Relaxed point defects in Sc6IrO12 (R-3)

Each is one defect in a periodic cell, named by the atoms that it adds and removes. Nearby atoms may have rearranged, and its site needn't be the most stable one. Unless it was free, the lattice is the bulk crystal's, which may come from another functional.

One interstitial Co atom (CoIr6O72Sc36), relaxed in r2SCAN with the lattice free:
115
Lattice="-9.2313 -0.0145 -0.0094 4.5942 -7.9897 -8.7478 18.4661 -5.3002 11.6868" pbc="T T T"
O 2.996 -7.855 -7.688
O -1.113 -6.653 -6.877
Sc -0.869 -8.637 -6.083
Sc 2.445 -7.732 -5.607
Sc -3.331 -6.283 -5.63
O 3.489 -9.537 -5.31
O 6.45 -8.183 -5.295
O 3.806 -6.239 -5.277
O -1.728 -5.025 -4.895
O 0.585 -6.801 -4.836
O 8.571 -9.102 -3.943
O -5.665 -3.966 -3.857
O 2.674 -7.805 -3.481
O 5.717 -6.418 -3.477
O 5.355 -9.724 -3.45
Sc 3.276 -9.718 -3.168
Sc 6.724 -8.23 -3.167
Sc 3.748 -6.022 -3.142
Ir -4.609 -2.661 -2.859
Sc 0.778 -7.319 -2.696
Sc -2.156 -5.018 -2.721
Sc 1.368 -3.619 -2.714
O 8.064 -6.831 -2.385
O 1.855 -5.56 -2.381
O -0.716 -3.608 -2.394
O 7.603 -10.513 -1.911
O 10.177 -9.354 -1.88
O -3.991 -4.168 -1.851
O -6.236 -2.418 -1.859
O 12.814 -9.28 -1.073
O 6.219 -8.247 -1.073
O 3.974 -6.498 -1.081
O -0.963 -1.297 -1.043
O 9.93 -7.042 -0.529
O 7.359 -5.091 -0.542
O 1.15 -3.82 -0.537
Sc 12.987 -11.292 -0.212
Sc 7.845 -7.032 -0.209
Sc 2.139 -5.647 -0.211
Sc -0.796 -3.346 -0.236
Ir 4.592 -8.005 -0.073
Ir -0.002 -0.02 0.033
Sc 7.059 -10.393 0.168
Sc 10.475 -8.925 0.187
Sc 5.466 -4.629 0.219
Sc 2.489 -2.42 0.245
Sc -3.294 -0.948 0.236
O 17.347 -12.148 0.546
O 11.086 -10.839 0.532
O 8.405 -8.919 0.532
O -2.691 -2.861 0.549
O -5.373 -0.941 0.518
O 3.496 -4.233 0.554
O 12.172 -7.742 0.942
O 5.648 -6.699 0.925
O 14.408 -9.537 0.95
O 0.643 -1.549 1.021
O -0.602 -3.864 1.903
O 13.197 -11.692 1.989
O 8.087 -6.678 2.003
O 1.71 -5.64 1.963
O 19.249 -12.346 2.392
O 16.498 -10.457 2.353
O 10.285 -9.059 2.358
O 5.407 -4.412 2.354
O 2.764 -2.468 2.372
O -3.506 -1.128 2.377
Sc 17.171 -12.358 2.718
Sc 11.319 -10.855 2.686
Sc 8.297 -8.701 2.662
Sc 3.313 -4.382 2.697
Sc 6.769 -2.919 2.684
Sc 11.55 -7.516 2.943
Sc 14.56 -10.178 2.96
Sc 6.14 -6.236 2.957
Ir 9.232 -5.314 2.975
Sc 0.851 -2.028 3.151
O 12.755 -9.244 3.435
O 15.457 -8.259 3.413
O 4.019 -6.428 3.439
O 1.095 -4.012 3.945
O 14.763 -12.001 4.016
O 9.88 -6.792 4.031
O 7.563 -5.092 4.01
Co 13.84 -7.976 4.382
O 17.8 -9.159 4.733
O 3.685 -3.965 4.739
O 20.117 -10.859 4.754
O 6.218 -2.796 4.765
O 14.43 -9.537 5.315
O 14.924 -6.707 5.329
O 12.223 -7.692 5.351
Ir 18.447 -10.637 5.788
Sc 12.309 -9.73 5.798
Sc 16.13 -8.435 5.821
Sc 13.12 -5.773 5.804
Ir 4.622 -2.641 5.792
Sc 10.508 -3.593 6.046
Sc 10.151 -7.264 6.093
Sc 7.129 -5.111 6.069
O 8.164 -6.907 6.396
O 11.182 -5.494 6.411
O 8.431 -3.606 6.372
O 19.592 -9.274 6.761
O 5.252 -4.274 6.766
O 15.507 -8.209 7.822
O 13.272 -6.414 7.814
O 10.044 -7.047 8.222
O 7.363 -5.127 8.223
O 10.333 -3.803 8.218
Sc 17.205 -7.026 8.577
Sc 11.39 -5.573 8.587
Sc 14.693 -4.659 8.976
O 14.866 -6.671 9.837
O 10.846 -5.452 10.665
